Relaxed crystal structures

BiRhTe (P213), relaxed in r2SCAN+D4:
{"group": "P2_13", "cell": {"a": 6.542}, "sites": [["Rh", "4a", -0.0061, -0.0061, -0.0061], ["Bi", "4a", 0.6312, 0.6312, 0.6312], ["Te", "4a", 0.373, 0.373, 0.373]]}

Th2RhBi2 (Pn-3m), relaxed in r2SCAN+D4:
{"group": "Pn-3m", "origin": 2, "cell": {"a": 6.678}, "sites": [["Rh", "2a", 0.25, 0.25, 0.25], ["Bi", "4b", 0, 0, 0], ["Th", "4c", 0.5, 0.5, 0.5]]}

LiRhBi3 (I23), relaxed in r2SCAN+D4:
{"group": "I23", "cell": {"a": 9.9}, "sites": [["Rh", "8c", 0.2457, 0.2457, 0.2457], ["Li", "8c", 0.0962, 0.0962, 0.0962], ["Bi", "24f", -0.0067, 0.3414, 0.1606]]}

LiRh2Bi6 (R-3), relaxed in r2SCAN+D4:
{"group": "R-3", "cell": {"a": 13.785, "c": 8.448}, "sites": [["Rh", "3b", 0, 0, 0.5], ["Rh", "9d", 0.5, 0, 0.5], ["Li", "6c", 0, 0, 0.1702], ["Bi", "18f", 0.1736, -0.0063, 0.3433], ["Bi", "18f", 0.056, -0.2074, 0.1128]]}

Th2RhAuBi2 (P-4m2), relaxed in r2SCAN+D4:
{"group": "P-4m2", "cell": {"a": 4.768, "c": 7.298}, "sites": [["Rh", "1a", 0, 0, 0], ["Au", "1c", 0.5, 0.5, 0.5], ["Bi", "2g", 0, 0.5, 0.2127], ["Th", "2g", 0, 0.5, 0.7511]]}

Rh2HgBi6 (R-3), relaxed in r2SCAN+D4:
{"group": "R-3", "cell": {"a": 14.036, "c": 8.348}, "sites": [["Rh", "3b", 0, 0, 0.5], ["Rh", "9d", 0.5, 0, 0.5], ["Hg", "6c", 0, 0, 0.159], ["Bi", "18f", 0.18, -0.005, 0.3496], ["Bi", "18f", 0.0549, -0.2076, 0.1148]]}

U2RhBi2 (Pn-3m), relaxed in r2SCAN+D4:
{"group": "Pn-3m", "origin": 2, "cell": {"a": 6.594}, "sites": [["Rh", "2a", 0.25, 0.25, 0.25], ["Bi", "4b", 0, 0, 0], ["U", "4c", 0.5, 0.5, 0.5]]}
